Relaxed point defects in Na2LiGe3S4Se2 (P-1)

Each is one defect in a periodic cell, named by the atoms that it adds and removes. Nearby atoms may have rearranged, and its site needn't be the most stable one. Unless it was free, the lattice is the bulk crystal's, which may come from another functional.

Ge in place of one S atom (Ge19Li6Na12S23Se12, charge -4), loosely relaxed in r2SCAN:
72
Lattice="-0.7456 -5.6322 -10.2447 -10.448 -7.9751 -0.0573 -10.7398 8.1786 -0.0742" pbc="T T T"
Na -11.072 -13.467 -10.293
S -16.004 -3.072 -9.663
S -9.06 -3.114 -9.43
Ge -18.234 -2.993 -9.392
S -12.47 -11.133 -9.343
Se -17.337 -7.298 -9.28
Ge -4.102 -3.752 -9.266
Ge -11.138 -3.747 -9.299
Se -14.05 0.5 -9.279
Li -13.086 -8.644 -8.735
Li -16.523 -0.731 -8.64
Ge -18.683 -5.334 -8.453
Li -9.472 -0.62 -8.492
Se -10.155 -7.608 -8.384
Ge -4.522 -5.887 -8.207
Ge -11.515 -5.783 -8.055
Se -12.502 -2.296 -7.951
S -6.61 -6.381 -7.867
S -10.216 1.764 -7.886
S -13.633 -6.268 -7.787
Se -5.332 -2.391 -7.759
Se -9.603 -10.446 -7.138
Na -15.09 -3.789 -7.078
Na -7.854 -3.884 -6.865
Na -11.77 3.71 -6.785
S -17.658 -5.025 -6.373
S -3.455 -5.56 -6.237
Ge -11.082 -8.746 -6.088
S -10.547 -5.051 -6.122
S -8.587 -1.22 -6.132
S -15.862 -1.26 -6.015
Ge -11.866 -3.241 -5.824
Ge -4.419 -3.481 -5.664
Ge -19.081 -3.417 -5.558
Na -5.789 -6.771 -5.191
Na -9.176 1.303 -5.169
Na -12.769 -6.423 -5.053
Ge -2.543 -1.949 -4.952
Ge -10.248 -1.798 -4.847
Ge -17.454 -1.866 -4.669
S -13.537 -3.863 -4.564
S -6.193 -4.058 -4.505
S -4.157 -0.346 -4.245
S -18.722 -0.073 -4.084
S -10.056 3.723 -4.093
S -11.408 -0.049 -4.018
Na -6.946 -1.611 -3.504
Na -14.022 -1.406 -3.403
Se -9.517 -3.264 -3.171
Na -10.815 6.302 -3.107
Se -16.601 -2.998 -2.67
S -15.445 0.934 -2.668
S -11.703 -7.196 -2.457
S -8.185 0.737 -2.523
Se -13.396 4.57 -2.432
Ge -3.306 0.074 -2.158
Ge -17.528 0.488 -2.203
Li -5.131 -4.746 -2.021
Li -12.478 -4.602 -2.004
Ge -10.203 -0.052 -2.01
Li -8.98 3.136 -1.826
Se -7.988 -5.886 -1.282
Se -4.553 1.922 -1.154
Ge -3.769 -2.067 -1.084
Ge -17.81 -1.648 -1.089
Se -11.501 1.868 -1.142
S -12.732 -2.38 -0.974
Ge -10.413 -2.378 -0.952
S -5.902 -2.454 -0.869
S -9.415 5.635 -0.795
Na -14.039 0.109 -0.137
Na -7.006 0.073 -0.064

Ge in place of one S atom (Ge19Li6Na12S23Se12, charge +1, atomic moments summing to 0.6 μB), loosely relaxed in r2SCAN:
72
Lattice="-0.7456 -5.6322 -10.2447 -10.448 -7.9751 -0.0573 -10.7398 8.1786 -0.0742" pbc="T T T"
S -13.392 -7.826 -10.31
Na -11.564 2.247 -10.266
S -12.323 -11.386 -9.565
S -16.176 -2.938 -9.471
Ge -18.25 -3.546 -9.375
S -9.065 -3.065 -9.403
Se -17.264 -7.402 -9.329
Se -9.835 -7.325 -9.305
Ge -4.037 -3.719 -9.276
Ge -11.13 -3.744 -9.235
Se -14.083 0.496 -9.232
Li -11.319 -9.449 -8.643
Li -6.073 -8.763 -8.431
Li -9.665 -0.807 -8.412
Ge -18.591 -5.689 -8.288
Ge -11.488 -5.923 -8.154
Ge -4.512 -5.831 -8.19
Ge -13.665 -7.321 -7.924
S -6.605 -6.266 -7.851
S -10.183 1.645 -7.856
Se -8.76 -10.356 -7.76
Se -12.422 -2.321 -7.78
Se -5.254 -2.313 -7.791
Na -11.609 3.894 -7.021
Na -7.868 -3.832 -6.91
Na -15.15 -3.621 -6.911
S -12.31 -8.748 -6.62
S -3.405 -5.375 -6.25
S -17.569 -5.169 -6.307
S -10.426 -5.23 -6.232
S -15.847 -1.134 -5.981
Ge -11.806 -3.466 -5.759
Ge -18.93 -3.387 -5.794
S -8.66 -1.334 -5.78
Ge -4.578 -3.457 -5.735
Na -5.793 -6.689 -5.176
Na -9.358 1.318 -5.178
Na -12.481 -6.595 -4.907
Ge -2.998 -1.901 -4.678
Ge -17.46 -1.799 -4.695
S -13.52 -4.081 -4.582
Ge -10.351 -1.936 -4.584
S -10.225 3.988 -4.61
S -6.28 -4.023 -4.502
S -4.403 -0.16 -4.068
S -18.765 -0.033 -4.073
S -11.629 -0.13 -3.982
Na -14.253 -1.418 -3.689
Na -6.998 -1.525 -3.426
Na -21.17 -1.679 -3.241
Se -16.673 -3.001 -2.722
S -15.52 0.993 -2.656
S -8.38 0.919 -2.558
Se -13.414 4.809 -2.556
S -11.664 -7.421 -2.498
Se -9.834 -3.212 -2.539
Li -5.215 -4.556 -2.212
Ge -17.574 0.456 -2.185
Ge -3.349 0.183 -2.082
Ge -10.438 0.401 -2.116
Li -12.015 -5.052 -1.757
Li -8.88 3.256 -1.656
Se -4.413 2.138 -1.151
Se -8.041 -5.945 -1.08
Ge -17.852 -1.693 -1.093
Se -11.631 2.163 -1.067
Ge -3.826 -1.937 -0.998
S -5.934 -2.411 -0.853
Ge -10.612 -1.682 -0.883
S -9.44 5.56 -0.819
Na -14.199 0.436 -0.304
Na -6.937 0.247 -0.119

Ge in place of one S atom (Ge19Li6Na12S23Se12, charge +3, atomic moments summing to 0.7 μB), relaxed in r2SCAN:
72
Lattice="-0.7456 -5.6322 -10.2447 -10.448 -7.9751 -0.0573 -10.7398 8.1786 -0.0742" pbc="T T T"
S -12.172 -11.143 -9.461
Ge -18.346 -3.57 -9.361
S -9.031 -3.125 -9.421
S -16.294 -2.889 -9.389
Se -10.4 -7.71 -9.271
Se -17.248 -7.388 -9.31
Ge -11.113 -3.707 -9.306
Ge -3.966 -3.673 -9.28
Se -13.949 0.463 -9.134
Li -14.482 -8.12 -9.046
Li -9.552 -0.899 -8.285
Li -16.672 -0.541 -8.349
Ge -11.57 -5.827 -8.21
Ge -18.584 -5.705 -8.235
Ge -4.306 -5.844 -8.121
Se -5.267 -2.177 -8.004
Ge -11.47 -9.615 -7.838
S -13.658 -6.283 -7.805
S -6.428 -6.166 -7.778
Se -12.354 -2.356 -7.778
S -10.133 1.517 -7.839
Se -8.857 -10.334 -7.684
Na -7.81 -3.85 -6.948
Na -15.012 -3.759 -6.924
Na -11.472 3.548 -6.802
S -10.467 -5.415 -6.263
S -17.54 -5.138 -6.29
S -13.915 2.527 -6.264
Ge -3.938 -3.409 -6.165
S -15.727 -1.168 -5.958
Ge -11.721 -3.542 -5.761
S -8.506 -1.41 -5.82
Ge -18.886 -3.377 -5.686
Na -12.81 -6.707 -5.119
Na -5.583 -6.648 -5.093
Na -9.192 1.263 -5.127
Ge -10.231 -1.984 -4.654
Ge -17.354 -1.769 -4.678
S -13.428 -4.062 -4.534
S -5.581 -3.63 -4.483
S -10.141 3.979 -4.47
S -11.483 -0.141 -4.095
S -18.647 0.021 -4.094
Ge -3.691 -2.388 -4.032
S -4.428 -0.245 -3.86
Na -14.103 -1.384 -3.573
Na -7.055 -1.505 -3.327
Na -21.055 -1.561 -3.224
Se -16.593 -3.019 -2.728
Se -9.662 -3.24 -2.639
S -11.611 -7.257 -2.531
S -8.338 0.863 -2.463
S -15.466 1.077 -2.544
Li -12.342 -4.602 -2.335
Se -13.236 4.841 -2.297
Ge -17.511 0.462 -2.16
Ge -10.406 0.32 -2.136
Ge -3.216 0.214 -1.988
Li -8.752 3.269 -1.68
Li -15.854 3.427 -1.61
Se -8.095 -5.985 -1.074
S -12.991 -2.378 -1.063
Ge -10.893 -1.848 -1.143
Ge -17.801 -1.712 -1.123
Se -11.648 2.07 -1.087
Se -4.331 2.14 -1.131
S -5.83 -2.375 -0.782
Ge -3.729 -1.859 -0.808
S -9.382 5.556 -0.828
Na -6.837 0.225 -0.078
Na -14.131 0.394 -0.144
Na -10.579 8.01 -0.08

Ge in place of one S atom (Ge19Li6Na12S23Se12, charge -1, atomic moments summing to 0.4 μB), relaxed in r2SCAN:
72
Lattice="-0.7456 -5.6322 -10.2447 -10.448 -7.9751 -0.0573 -10.7398 8.1786 -0.0742" pbc="T T T"
Na -14.901 -5.521 -10.311
Na -0.809 -5.644 -10.208
S -16.128 -3.006 -9.451
S -9.057 -3.039 -9.462
S -12.407 -11.053 -9.405
Se -13.986 0.581 -9.357
Se -10.271 -7.564 -9.298
Se -17.367 -7.528 -9.301
Ge -18.207 -3.58 -9.338
Ge -11.133 -3.631 -9.334
Ge -4.045 -3.665 -9.22
Li -16.613 -0.582 -8.73
Ge -11.504 -5.783 -8.274
Ge -18.598 -5.73 -8.286
Li -9.58 -0.798 -8.301
Ge -4.429 -5.827 -8.2
Li -12.954 -8.906 -8.112
S -6.512 -6.356 -7.845
S -13.548 -6.337 -7.833
Se -12.385 -2.291 -7.779
S -10.21 1.698 -7.83
Se -8.743 -10.441 -7.713
Se -5.258 -2.349 -7.638
Na -14.957 -3.875 -6.941
Na -7.803 -3.902 -6.928
Na -11.579 4.166 -6.892
S -17.49 -5.259 -6.333
S -10.365 -5.26 -6.348
S -3.326 -5.447 -6.241
S -11.905 -9.412 -5.868
S -8.575 -1.359 -5.867
S -15.61 -1.286 -5.894
Ge -11.73 -3.501 -5.77
Ge -18.777 -3.435 -5.78
Ge -4.548 -3.579 -5.633
Na -16.332 1.348 -5.252
Na -9.253 1.294 -5.171
Na -12.378 -6.755 -5.141
Ge -17.292 -1.868 -4.676
Ge -10.266 -1.94 -4.646
Ge -3.243 -1.845 -4.571
S -6.276 -4.22 -4.454
S -13.371 -4.148 -4.528
S -9.975 3.93 -4.455
Ge -4.791 0.121 -4.344
S -18.586 -0.052 -4.12
S -11.531 -0.108 -4.097
Na -14.07 -1.542 -3.462
Na -21.189 -1.449 -3.464
Na -7.109 -1.733 -3.361
Se -16.655 -3.093 -2.667
Se -9.631 -3.166 -2.637
Se -2.579 -3.164 -2.582
S -8.351 0.844 -2.516
S -15.411 0.945 -2.542
S -11.754 -7.133 -2.441
Ge -3.483 0.457 -2.283
Ge -17.48 0.424 -2.169
Li -5.151 -4.593 -2.142
Ge -10.427 0.348 -2.138
Li -8.95 3.395 -2.026
Li -12.366 -4.716 -1.866
Se -8.003 -5.997 -1.061
Ge -10.838 -1.792 -1.077
Ge -17.884 -1.726 -1.116
Ge -3.775 -1.69 -1.116
Se -11.646 2.163 -1.144
S -12.915 -2.356 -0.953
Se -4.569 2.207 -0.965
S -5.829 -2.438 -0.888
S -9.512 5.667 -0.92
Na -7.015 0.095 -0.068

Ge in place of one S atom (Ge19Li6Na12S23Se12, charge -3, atomic moments summing to 0.5 μB), loosely relaxed in r2SCAN:
72
Lattice="-0.7456 -5.6322 -10.2447 -10.448 -7.9751 -0.0573 -10.7398 8.1786 -0.0742" pbc="T T T"
S -15.908 -3.06 -9.726
S -9.046 -3.178 -9.43
Ge -18.128 -2.973 -9.397
S -12.465 -11.087 -9.257
Ge -11.117 -3.824 -9.322
Se -17.295 -7.325 -9.241
Ge -4.092 -3.714 -9.22
Se -14.047 0.508 -9.24
Li -13.141 -8.618 -8.996
Li -16.515 -0.747 -8.609
Li -9.471 -0.619 -8.491
Ge -18.614 -5.32 -8.443
Se -10.057 -7.704 -8.289
Ge -4.528 -5.863 -8.188
Ge -11.479 -5.868 -8.061
Se -12.477 -2.373 -7.966
S -6.61 -6.385 -7.881
S -10.166 1.811 -7.906
S -13.601 -6.36 -7.836
Se -5.344 -2.383 -7.685
Se -9.534 -10.525 -7.15
Na -15.088 -3.814 -7.124
Na -7.903 -3.93 -6.884
Na -11.746 3.695 -6.716
S -17.623 -5.048 -6.343
S -3.488 -5.519 -6.206
Ge -10.709 -8.652 -6.062
S -10.556 -5.115 -6.113
S -8.622 -1.285 -6.114
S -15.844 -1.294 -6.012
Ge -11.879 -3.312 -5.837
Ge -4.542 -3.51 -5.607
Ge -19.044 -3.444 -5.522
Na -5.812 -6.806 -5.198
Na -9.177 1.285 -5.213
Na -12.847 -6.569 -5.115
Ge -10.318 -1.801 -4.85
S -13.564 -3.95 -4.601
Ge -2.708 -2.07 -4.64
Ge -17.423 -1.889 -4.637
S -6.301 -4.123 -4.477
S -11.479 0.006 -4.162
S -4.304 -0.372 -4.08
S -18.685 -0.095 -4.053
S -10.069 3.729 -4.078
Na -7.02 -1.624 -3.501
Na -14.057 -1.396 -3.544
Se -9.626 -3.19 -3.052
Na -10.714 6.326 -3.072
S -15.413 0.935 -2.692
Se -16.564 -3.02 -2.65
S -8.244 0.767 -2.556
S -11.723 -7.194 -2.491
Se -13.369 4.704 -2.482
Li -12.499 -4.478 -2.294
Ge -17.481 0.473 -2.183
Ge -10.301 0.068 -2.132
Ge -3.332 0.161 -2.091
Li -5.167 -4.79 -1.945
Li -8.972 3.163 -1.805
Se -7.93 -5.886 -1.27
S -12.805 -2.352 -1.121
Ge -17.755 -1.663 -1.057
Se -11.542 1.936 -1.14
Se -4.539 2.01 -1.1
Ge -10.514 -2.145 -0.989
Ge -3.769 -1.977 -1.02
S -5.88 -2.453 -0.88
S -9.364 5.626 -0.766
Na -14.078 0.077 -0.204
Na -10.248 -7.703 -0.063
Na -7.01 0.071 -0.105

Se in place of one Na atom (Ge18Li6Na11S24Se13, charge +1), loosely relaxed in r2SCAN:
72
Lattice="-0.7456 -5.6322 -10.2447 -10.448 -7.9751 -0.0573 -10.7398 8.1786 -0.0742" pbc="T T T"
Na -11.189 -13.527 -10.194
S -15.957 -3.022 -9.546
Ge -18.043 -3.555 -9.405
S -9.071 -3.121 -9.415
S -12.505 -11.107 -9.341
Se -10.28 -7.579 -9.289
Se -17.298 -7.492 -9.296
Ge -4.112 -3.784 -9.25
Ge -11.173 -3.673 -9.284
Se -14.009 0.478 -9.314
Li -13.15 -8.722 -8.805
Ge -18.551 -5.677 -8.312
Li -9.546 -0.782 -8.345
Ge -4.577 -5.947 -8.231
Ge -11.53 -5.824 -8.232
Li -16.59 -0.821 -8.249
S -6.65 -6.475 -7.907
S -10.152 1.759 -7.88
Se -8.344 -10.184 -7.831
S -13.586 -6.391 -7.822
Se -5.367 -2.439 -7.7
Se -12.364 -2.286 -7.741
Na -14.906 -3.856 -6.962
Na -7.913 -3.952 -6.913
Se -0.837 -3.504 -6.387
S -3.533 -5.595 -6.26
S -10.427 -5.327 -6.286
S -17.478 -5.198 -6.324
Ge -18.616 -3.284 -5.958
S -15.566 -1.258 -5.858
S -8.569 -1.302 -5.916
S -11.924 -9.471 -5.839
Ge -4.696 -3.716 -5.753
Ge -11.695 -3.486 -5.738
Na -5.75 -6.829 -5.176
Na -9.335 1.352 -5.246
Na -12.669 -6.637 -5.142
S -10.098 4.184 -4.816
Ge -10.219 -1.9 -4.654
Ge -17.234 -1.848 -4.611
S -6.371 -4.163 -4.458
S -13.37 -4.062 -4.482
Ge -3.261 -2.16 -4.537
S -4.372 -0.232 -4.097
S -18.604 -0.089 -4.089
S -11.535 -0.096 -4.099
Na -6.994 -1.514 -3.498
Na -14.053 -1.466 -3.442
Na -21.079 -1.41 -3.28
Se -9.53 -3.102 -2.658
Se -13.222 4.883 -2.656
Se -16.63 -3.109 -2.637
S -15.42 0.926 -2.573
S -8.384 1.005 -2.591
S -11.698 -7.165 -2.521
Li -12.434 -4.625 -2.163
Ge -17.477 0.415 -2.156
Ge -10.428 0.397 -2.163
Li -5.333 -4.747 -2.063
Ge -3.309 0.226 -2.09
Li -8.732 3.253 -1.476
Se -7.925 -5.946 -1.077
Ge -10.765 -1.763 -1.107
Ge -17.847 -1.728 -1.08
Se -4.571 2.021 -1.118
Se -11.683 2.134 -1.087
S -5.833 -2.456 -1.011
S -12.847 -2.374 -0.965
Ge -3.75 -1.918 -1.047
S -9.465 5.6 -0.867
Na -7.074 0.035 -0.11
Na -14.095 0.107 -0.093

Se in place of one Na atom (Ge18Li6Na11S24Se13, charge +3), relaxed in r2SCAN:
72
Lattice="-0.7456 -5.6322 -10.2447 -10.448 -7.9751 -0.0573 -10.7398 8.1786 -0.0742" pbc="T T T"
Na -14.818 -5.53 -10.307
S -9.042 -3.154 -9.454
Ge -18.38 -3.582 -9.398
S -12.173 -11.143 -9.283
Se -10.207 -7.565 -9.273
Ge -11.154 -3.688 -9.318
S -16.353 -2.903 -9.341
Se -13.849 0.521 -9.332
Ge -3.923 -3.7 -9.242
Se -17.685 -7.579 -9.15
Li -13.088 -8.662 -8.6
Li -16.436 -0.57 -8.412
Ge -18.774 -5.668 -8.251
Li -9.597 -1.081 -8.259
Ge -4.278 -5.858 -8.228
Ge -11.49 -5.815 -8.245
S -13.565 -6.337 -7.851
S -6.326 -6.345 -7.772
Se -12.338 -2.287 -7.779
Se -5.16 -2.309 -7.76
S -10.506 2.049 -7.817
Se -9.029 -10.476 -7.668
Se -0.768 -3.804 -6.973
Na -14.983 -3.901 -6.916
Na -7.842 -3.914 -6.919
S -17.657 -5.261 -6.316
S -10.381 -5.311 -6.311
S -3.122 -5.259 -6.277
S -11.919 -9.535 -6.059
S -8.591 -1.29 -5.919
Ge -11.691 -3.499 -5.775
S -15.707 -1.341 -5.849
Ge -4.588 -3.53 -5.736
Ge -18.853 -3.427 -5.727
Na -12.578 -6.667 -5.227
Na -9.424 1.272 -5.164
Na -16.292 1.334 -5.149
Ge -10.236 -1.933 -4.651
S -10.313 3.962 -4.744
Ge -3.122 -2.047 -4.556
Ge -17.368 -1.858 -4.583
S -6.243 -4.174 -4.527
S -13.379 -4.092 -4.547
S -11.575 -0.165 -4.066
S -4.262 -0.147 -4.096
S -18.634 -0.037 -4.087
Na -6.958 -1.501 -3.488
Na -21.094 -1.432 -3.451
Na -14.095 -1.567 -3.404
Se -9.517 -3.145 -2.675
Se -13.134 4.982 -2.663
S -11.557 -7.108 -2.595
Se -16.746 -3.122 -2.608
S -8.393 0.925 -2.557
Li -12.23 -4.534 -2.374
S -15.475 0.933 -2.436
Ge -10.442 0.332 -2.143
Ge -3.163 0.322 -2.12
Ge -17.546 0.395 -2.113
Li -5.334 -4.699 -1.984
Li -8.85 3.207 -1.542
Se -8.095 -5.961 -1.122
Ge -18.013 -1.755 -1.071
Ge -10.733 -1.828 -1.077
Ge -3.652 -1.813 -1.066
Se -11.687 2.101 -1.104
Se -4.283 2.19 -1.097
S -5.728 -2.38 -0.956
S -12.78 -2.539 -0.873
S -9.625 5.591 -0.902
Na -10.443 -8.037 -0.193
Na -7.069 0.007 -0.068

Se in place of one Na atom (Ge18Li6Na11S24Se13, charge -1), loosely relaxed in r2SCAN:
72
Lattice="-0.7456 -5.6322 -10.2447 -10.448 -7.9751 -0.0573 -10.7398 8.1786 -0.0742" pbc="T T T"
Na -7.796 -5.569 -10.167
Se -10.281 -7.478 -9.622
S -12.466 -11.001 -9.484
S -16.107 -2.985 -9.426
Ge -18.183 -3.583 -9.286
Ge -11.082 -3.613 -9.272
S -9.004 -2.98 -9.297
Se -13.935 0.541 -9.279
Se -17.352 -7.464 -9.239
Ge -4.07 -3.69 -9.25
Li -12.949 -8.576 -9.074
Ge -11.477 -5.831 -8.395
Li -16.688 -0.749 -8.324
Ge -4.423 -5.849 -8.188
Ge -18.637 -5.709 -8.205
Li -9.557 -0.733 -8.133
S -13.551 -6.364 -8.006
S -10.273 1.79 -7.936
S -6.486 -6.402 -7.78
Se -12.389 -2.418 -7.7
Se -5.344 -2.399 -7.684
Se -19.412 -2.221 -7.729
Na -0.812 -3.953 -6.883
Na -14.967 -3.948 -6.924
Na -7.865 -3.951 -6.848
S -10.379 -5.568 -6.42
S -17.551 -5.285 -6.255
S -3.335 -5.378 -6.239
S -15.68 -1.335 -5.895
S -8.485 -1.302 -5.912
S -11.88 -9.425 -5.796
Ge -11.608 -3.733 -5.809
Ge -4.633 -3.565 -5.681
Ge -18.821 -3.495 -5.707
Na -12.668 -6.85 -5.287
Na -16.319 1.344 -5.21
Ge -10.161 -2.093 -4.845
Ge -3.134 -2.02 -4.564
Ge -17.352 -1.897 -4.635
S -11.908 -0.704 -4.606
S -13.288 -4.242 -4.526
Se -10.966 1.369 -4.528
S -6.29 -4.157 -4.416
S -10.047 4.001 -4.377
S -18.592 -0.043 -4.079
S -4.431 -0.199 -4.023
Na -14.202 -1.632 -3.5
Na -21.135 -1.43 -3.411
Na -7.019 -1.44 -3.412
Se -9.52 -3.069 -2.723
Se -16.645 -3.051 -2.603
S -15.408 0.986 -2.568
Se -13.283 4.933 -2.615
S -11.725 -7.153 -2.513
Ge -10.157 0.811 -2.366
S -8.022 1.066 -2.306
Li -5.252 -4.652 -2.058
Li -12.201 -4.584 -2.123
Ge -3.342 0.286 -2.069
Ge -17.467 0.457 -2.142
Ge -10.762 -1.455 -1.482
Li -8.637 3.393 -1.533
S -12.801 -2.169 -1.148
Se -11.487 2.343 -1.055
Se -7.959 -5.939 -1.038
Ge -3.744 -1.86 -0.998
Ge -17.852 -1.667 -1.045
Se -4.598 2.062 -1.047
S -5.819 -2.44 -0.854
S -9.471 5.705 -0.898
Na -14.03 0.29 -0.176
Na -10.411 -7.895 -0.089

Se in place of one Na atom (Ge18Li6Na11S24Se13, charge -3), loosely relaxed in r2SCAN:
72
Lattice="-0.7456 -5.6322 -10.2447 -10.448 -7.9751 -0.0573 -10.7398 8.1786 -0.0742" pbc="T T T"
Na -7.881 -5.584 -10.193
Na -11.509 2.293 -10.217
S -13.033 -10.188 -9.998
Se -10.471 -8.68 -9.613
S -16.1 -3.032 -9.5
S -8.936 -2.923 -9.431
Se -17.171 -7.426 -9.324
Ge -18.19 -3.582 -9.295
Ge -10.977 -3.743 -9.165
Ge -4.172 -3.662 -9.229
Se -14.119 0.49 -9.241
Se -12.147 -11.749 -8.584
Li -16.786 -0.751 -8.367
Ge -10.957 -6.051 -8.193
Ge -4.616 -5.861 -8.169
Ge -18.523 -5.75 -8.244
Li -9.592 -0.86 -8.173
Li -12.687 -8.709 -8.042
S -13.223 -6.295 -7.973
S -6.696 -6.42 -7.774
Se -12.332 -2.184 -7.799
S -10.091 1.605 -7.789
Se -19.312 -2.187 -7.709
Se -5.359 -2.403 -7.542
Na -14.847 -3.869 -7.076
Na -7.892 -3.866 -6.853
S -17.404 -5.238 -6.302
S -3.491 -5.558 -6.204
S -10.356 -5.042 -6.098
S -15.662 -1.214 -5.986
S -8.557 -1.269 -5.869
Ge -11.776 -3.341 -5.787
S -11.827 -9.28 -5.698
Ge -18.74 -3.448 -5.711
Ge -4.579 -3.645 -5.637
Na -12.619 -6.643 -5.204
Na -5.738 -6.779 -5.149
Na -9.201 1.353 -5.092
Ge -17.253 -1.855 -4.654
Ge -10.311 -1.799 -4.694
S -13.482 -4.018 -4.597
Ge -3.081 -2.048 -4.556
S -6.274 -4.136 -4.361
S -9.861 3.925 -4.32
S -4.474 -0.28 -4.053
S -18.578 -0.05 -4.071
S -11.451 0.057 -4.005
Na -14.018 -1.292 -3.693
Na -7.034 -1.612 -3.37
Na -21.087 -1.469 -3.424
Se -9.649 -3.165 -2.851
Se -16.444 -2.97 -2.659
S -15.391 1.037 -2.591
Se -13.241 4.922 -2.585
S -11.877 -7.113 -2.373
Li -12.359 -4.504 -2.363
S -8.27 0.791 -2.421
Ge -17.438 0.47 -2.142
Li -5.325 -4.714 -1.987
Ge -10.35 0.289 -2.001
Ge -3.502 0.26 -2.047
Li -8.926 3.266 -1.756
S -12.976 -2.204 -1.327
Ge -10.808 -1.965 -1.108
Ge -17.743 -1.691 -1.098
Se -11.492 2.148 -1.061
Se -7.97 -5.95 -1.037
Ge -3.813 -1.905 -1.011
Se -4.94 1.836 -1.035
S -9.369 5.671 -0.93
S -5.885 -2.517 -0.841
Na -13.915 0.171 -0.111

Se in place of one Na atom (Ge18Li6Na11S24Se13, charge +2, atomic moments summing to 0.7 μB), loosely relaxed in r2SCAN:
72
Lattice="-0.7456 -5.6322 -10.2447 -10.448 -7.9751 -0.0573 -10.7398 8.1786 -0.0742" pbc="T T T"
S -16.025 -2.98 -9.502
Ge -18.115 -3.482 -9.408
S -9.047 -3.147 -9.425
S -12.336 -11.171 -9.263
Se -10.241 -7.578 -9.279
Ge -11.156 -3.69 -9.296
Se -13.939 0.479 -9.295
Ge -4.026 -3.785 -9.212
Se -17.599 -7.514 -9.147
Li -13.127 -8.736 -8.632
Li -16.563 -0.723 -8.382
Ge -18.668 -5.559 -8.281
Li -9.551 -1.001 -8.28
Ge -4.448 -5.939 -8.188
Ge -11.506 -5.828 -8.233
S -13.575 -6.365 -7.851
Se -8.483 -10.18 -7.773
S -6.524 -6.431 -7.839
Se -12.336 -2.29 -7.757
S -10.375 2.156 -7.835
Se -5.29 -2.411 -7.721
Na -14.929 -3.867 -6.959
Na -7.899 -3.95 -6.911
Se -0.746 -3.69 -6.874
S -10.406 -5.335 -6.286
S -17.56 -5.185 -6.323
S -3.401 -5.472 -6.212
S -11.998 -9.557 -6.058
Ge -18.72 -3.298 -5.858
S -8.598 -1.271 -5.921
Ge -11.687 -3.502 -5.753
S -15.652 -1.304 -5.845
Ge -4.701 -3.654 -5.719
Na -12.644 -6.69 -5.205
Na -9.384 1.359 -5.201
Na -5.687 -6.845 -5.125
S -10.221 4.13 -4.879
Ge -3.2 -2.148 -4.572
Ge -10.235 -1.913 -4.649
Ge -17.299 -1.844 -4.556
S -6.373 -4.178 -4.465
S -13.379 -4.09 -4.529
S -4.319 -0.231 -4.09
S -18.622 -0.052 -4.057
S -11.556 -0.125 -4.079
Na -6.981 -1.517 -3.48
Na -14.06 -1.532 -3.421
Na -21.105 -1.426 -3.423
Se -9.524 -3.126 -2.668
Se -13.171 4.911 -2.671
S -11.637 -7.149 -2.566
Se -16.677 -3.078 -2.568
S -8.386 0.953 -2.558
S -15.43 0.909 -2.523
Li -12.321 -4.592 -2.301
Ge -3.239 0.241 -2.1
Ge -17.5 0.433 -2.117
Ge -10.434 0.353 -2.143
Li -5.303 -4.745 -2.023
Li -8.773 3.247 -1.506
Se -7.933 -5.878 -1.101
Ge -10.757 -1.812 -1.086
Se -11.675 2.115 -1.09
Se -4.42 2.073 -1.08
S -5.771 -2.452 -0.962
Ge -3.69 -1.901 -1.043
Ge -17.955 -1.705 -1.046
S -12.815 -2.489 -0.911
S -9.569 5.619 -0.883
Na -10.45 -7.979 -0.118
Na -7.067 0.003 -0.074
Na -14.065 0.122 -0.089

Se in place of one Na atom (Ge18Li6Na11S24Se13, charge -2, atomic moments summing to 0.6 μB), loosely relaxed in r2SCAN:
72
Lattice="-0.7456 -5.6322 -10.2447 -10.448 -7.9751 -0.0573 -10.7398 8.1786 -0.0742" pbc="T T T"
Na -7.89 -5.625 -10.187
S -12.456 -11.056 -9.453
S -16.059 -2.974 -9.47
Se -10.24 -7.699 -9.266
Se -17.32 -7.459 -9.287
Ge -11.069 -3.69 -9.301
Ge -4.071 -3.701 -9.25
Ge -18.132 -3.576 -9.319
S -8.997 -3.007 -9.291
Se -13.939 0.545 -9.279
Li -12.919 -8.606 -9.012
Ge -11.409 -5.892 -8.317
Ge -18.597 -5.701 -8.252
Li -16.663 -0.763 -8.306
Ge -4.44 -5.851 -8.191
Li -9.573 -0.746 -8.123
S -13.523 -6.351 -7.966
S -10.233 1.823 -8.007
S -6.496 -6.416 -7.787
Se -19.363 -2.209 -7.77
Se -12.373 -2.463 -7.734
Se -5.343 -2.4 -7.691
Na -0.803 -3.967 -6.879
Na -14.936 -3.942 -6.948
Na -7.899 -3.932 -6.819
S -10.382 -5.505 -6.316
S -17.522 -5.284 -6.294
S -3.344 -5.375 -6.247
S -15.65 -1.325 -5.903
S -8.543 -1.287 -5.874
S -11.909 -9.412 -5.824
Ge -11.631 -3.669 -5.764
Ge -18.782 -3.482 -5.757
Ge -4.641 -3.567 -5.682
Na -12.683 -6.824 -5.277
Na -16.286 1.348 -5.224
Ge -10.253 -1.98 -4.764
Ge -17.333 -1.887 -4.66
S -11.998 -0.566 -4.739
Ge -3.145 -2.018 -4.57
Se -11.05 1.531 -4.625
S -13.337 -4.232 -4.525
S -6.287 -4.167 -4.411
S -10.004 4.071 -4.418
S -18.57 -0.03 -4.102
S -4.443 -0.201 -4.021
Na -14.148 -1.636 -3.47
Na -21.139 -1.411 -3.446
Na -7.065 -1.439 -3.401
Se -9.612 -3.015 -2.681
Se -16.645 -3.043 -2.631
S -15.383 0.969 -2.569
Se -13.27 4.944 -2.623
S -11.737 -7.149 -2.52
Ge -10.161 0.752 -2.498
S -8.004 1.089 -2.36
Li -12.218 -4.535 -2.154
Ge -17.446 0.453 -2.16
Ge -3.353 0.285 -2.07
Li -5.28 -4.684 -2.014
Li -8.693 3.348 -1.559
Ge -10.811 -1.446 -1.239
Se -7.916 -5.921 -1.065
S -12.885 -2.311 -1.075
Ge -17.85 -1.672 -1.074
Se -11.443 2.341 -1.071
Ge -3.744 -1.863 -1.003
Se -4.605 2.049 -1.038
S -5.818 -2.441 -0.866
S -9.47 5.711 -0.923
Na -13.946 0.222 -0.181
Na -10.411 -7.897 -0.119
